Relaxed structures: LaAuGa2Al4

In LaAuGa2Al4, every Au atom was replaced by Zn, Cd or Hg. Each began in the structure of LaAuGa2Al4, and the atoms and the lattice relaxed within its symmetry.

LaAuGa2Al4 (P4/mmm), relaxed in PBEsol (VASP):
{"group": "P4/mmm", "cell": {"a": 4.35, "c": 8.071}, "sites": [["Al", "4i", 0, 0.5, 0.324], ["Au", "1b", 0, 0, 0.5], ["Ga", "2h", 0.5, 0.5, 0.1496], ["La", "1a", 0, 0, 0]]}

LaAuGa2Al4 (P4/mmm), relaxed in PBEsol+D3 (GPAW):
{"group": "P4/mmm", "cell": {"a": 4.325, "c": 8.056}, "sites": [["Al", "4i", 0, 0.5, 0.3242], ["Au", "1b", 0, 0, 0.5], ["Ga", "2h", 0.5, 0.5, 0.1498], ["La", "1a", 0, 0, 0]]}

LaAuGa2Al4 (P4/mmm), relaxed in r2SCAN (GPAW):
{"group": "P4/mmm", "cell": {"a": 4.377, "c": 8.158}, "sites": [["Al", "4i", 0, 0.5, 0.3254], ["Au", "1b", 0, 0, 0.5], ["Ga", "2h", 0.5, 0.5, 0.1498], ["La", "1a", 0, 0, 0]]}

LaAuGa2Al4 (P4/mmm), relaxed in TM (VASP):
{"group": "P4/mmm", "cell": {"a": 4.346, "c": 8.047}, "sites": [["Al", "4i", 0, 0.5, 0.3245], ["Au", "1b", 0, 0, 0.5], ["Ga", "2h", 0.5, 0.5, 0.1509], ["La", "1a", 0, 0, 0]]}

LaAuGa2Al4 (P4/mmm), relaxed in vdW-DF-C09 (SIESTA):
{"group": "P4/mmm", "cell": {"a": 4.384, "c": 8.112}, "sites": [["Al", "4i", 0, 0.5, 0.3235], ["Au", "1b", 0, 0, 0.5], ["Ga", "2h", 0.5, 0.5, 0.1497], ["La", "1a", 0, 0, 0]]}

LaZnGa2Al4 (P4/mmm), relaxed in PBEsol (VASP):
{"group": "P4/mmm", "cell": {"a": 4.403, "c": 7.822}, "sites": [["Al", "4i", 0, 0.5, 0.3277], ["Ga", "2h", 0.5, 0.5, 0.1553], ["La", "1a", 0, 0, 0], ["Zn", "1b", 0, 0, 0.5]]}

LaZnGa2Al4 (P4/mmm), relaxed in PBEsol+D3 (GPAW):
{"group": "P4/mmm", "cell": {"a": 4.376, "c": 7.812}, "sites": [["Al", "4i", 0, 0.5, 0.3286], ["Ga", "2h", 0.5, 0.5, 0.1555], ["La", "1a", 0, 0, 0], ["Zn", "1b", 0, 0, 0.5]]}

LaZnGa2Al4 (P4/mmm), relaxed in TM (VASP):
{"group": "P4/mmm", "cell": {"a": 4.383, "c": 7.817}, "sites": [["Al", "4i", 0, 0.5, 0.3286], ["Ga", "2h", 0.5, 0.5, 0.156], ["La", "1a", 0, 0, 0], ["Zn", "1b", 0, 0, 0.5]]}

LaZnGa2Al4 (P4/mmm), relaxed in vdW-DF-C09 (SIESTA):
{"group": "P4/mmm", "cell": {"a": 4.43, "c": 7.859}, "sites": [["Al", "4i", 0, 0.5, 0.3281], ["Ga", "2h", 0.5, 0.5, 0.1555], ["La", "1a", 0, 0, 0], ["Zn", "1b", 0, 0, 0.5]]}

LaCdGa2Al4 (P4/mmm), relaxed in PBEsol+D3 (GPAW):
{"group": "P4/mmm", "cell": {"a": 4.514, "c": 7.812}, "sites": [["Al", "4i", 0, 0.5, 0.318], ["Cd", "1b", 0, 0, 0.5], ["Ga", "2h", 0.5, 0.5, 0.1551], ["La", "1a", 0, 0, 0]]}

LaCdGa2Al4 (P4/mmm), relaxed in TM (VASP):
{"group": "P4/mmm", "cell": {"a": 4.535, "c": 7.817}, "sites": [["Al", "4i", 0, 0.5, 0.3178], ["Cd", "1b", 0, 0, 0.5], ["Ga", "2h", 0.5, 0.5, 0.1562], ["La", "1a", 0, 0, 0]]}

LaCdGa2Al4 (P4/mmm), relaxed in vdW-DF-C09 (SIESTA):
{"group": "P4/mmm", "cell": {"a": 4.576, "c": 7.866}, "sites": [["Al", "4i", 0, 0.5, 0.3171], ["Cd", "1b", 0, 0, 0.5], ["Ga", "2h", 0.5, 0.5, 0.1555], ["La", "1a", 0, 0, 0]]}

LaHgGa2Al4 (P4/mmm), relaxed in PBEsol+D3 (GPAW):
{"group": "P4/mmm", "cell": {"a": 4.493, "c": 7.869}, "sites": [["Al", "4i", 0, 0.5, 0.3169], ["Ga", "2h", 0.5, 0.5, 0.154], ["Hg", "1b", 0, 0, 0.5], ["La", "1a", 0, 0, 0]]}

LaHgGa2Al4 (P4/mmm), relaxed in r2SCAN (GPAW):
{"group": "P4/mmm", "cell": {"a": 4.55, "c": 7.962}, "sites": [["Al", "4i", 0, 0.5, 0.3178], ["Ga", "2h", 0.5, 0.5, 0.1538], ["Hg", "1b", 0, 0, 0.5], ["La", "1a", 0, 0, 0]]}

LaHgGa2Al4 (P4/mmm), relaxed in TM (VASP):
{"group": "P4/mmm", "cell": {"a": 4.499, "c": 7.891}, "sites": [["Al", "4i", 0, 0.5, 0.3172], ["Ga", "2h", 0.5, 0.5, 0.1538], ["Hg", "1b", 0, 0, 0.5], ["La", "1a", 0, 0, 0]]}

LaHgGa2Al4 (P4/mmm), relaxed in vdW-DF-C09 (SIESTA):
{"group": "P4/mmm", "cell": {"a": 4.534, "c": 7.931}, "sites": [["Al", "4i", 0, 0.5, 0.3171], ["Ga", "2h", 0.5, 0.5, 0.1542], ["Hg", "1b", 0, 0, 0.5], ["La", "1a", 0, 0, 0]]}
